Relaxed surfaces of SiO2 (P41212)

Miller indices refer to the conventional cell with roughly a = 5.0 Å, c = 6.9 Å. A slab's termination, or an adsorbate's site, needn't be the most stable one. Unless it was free, the lattice is the bulk crystal's, which may come from another functional.

A (113) slab (48 O and 24 Si atoms), relaxed in r2SCAN with the first 27 atoms held:
72
Lattice="7.0484 0 0 3.5242 12.639 0 0 0 26.5021" pbc="T T F"
Si 8.445 12.537 11.056
O 8.269 7.994 11.39
Si 7.048 2.015 11.739
O 6.589 6.028 11.753
O 5.827 0.969 11.852
O 3.983 10.348 11.918
Si 5.652 4.744 12.022
O 7.508 11.778 12.126
O 5.827 8.519 12.191
O 6.589 3.46 12.29
Si 7.048 7.472 12.304
O 1.221 1.494 12.653
Si 4.921 9.589 12.987
O 4.745 5.046 13.321
O 3.065 3.08 13.684
Si 7.048 11.706 13.67
O 7.508 7.4 13.849
O 5.827 10.66 13.783
Si 2.127 1.796 13.953
O 2.303 5.571 14.122
O 3.983 8.83 14.057
O 3.065 0.512 14.221
Si 3.524 4.524 14.235
O 8.269 11.185 14.584
Si 8.445 6.641 14.918
O 1.221 2.098 15.252
Si 3.524 8.758 15.601
O 3.992 10.172 7.201
O 6.32 11.751 7.656
Si 5.339 10.425 7.845
O 6.394 9.25 8.262
Si 6.699 7.703 8.502
O 5.704 6.564 8.556
O 2.049 1.435 8.744
O 2.483 4.063 8.795
O 8.272 7.597 8.806
Si 6.095 12.585 9.002
Si 1.796 2.789 9.625
O 4.975 11.234 9.57
O 3.831 0.288 9.937
O 3.221 8.967 9.916
Si 2.187 7.707 10.106
O 7.378 2.314 10.176
Si 3.217 4.678 10.183
O 9.452 11.533 10.262
O 2.868 6.252 10.362
Si 3.618 10.49 10.361
O 4.751 4.51 10.683
O 2.473 3.422 11.011
O 2.299 7.694 15.72
O 3.98 4.359 15.765
O 6.523 0.194 15.932
Si 9.168 11.456 15.949
O 7.383 5.94 16.019
O 3.152 10.238 16.057
Si 7.206 1.595 16.37
O 5.986 2.662 16.454
O 4.8 8.242 16.463
O 2.642 0.038 16.646
Si 4.74 3.544 16.93
Si 6.353 6.155 17.224
O 8.314 11.41 17.309
O 3.638 2.559 17.65
O 5.484 4.884 17.658
Si 2.613 1.245 17.786
O 1.04 1.709 17.755
Si 6.773 11.588 17.756
O 6.099 10.15 17.866
Si 5.255 8.721 18.042
O 6.455 7.44 18.099
O 3.092 0.149 18.932
O 4.16 8.644 19.091
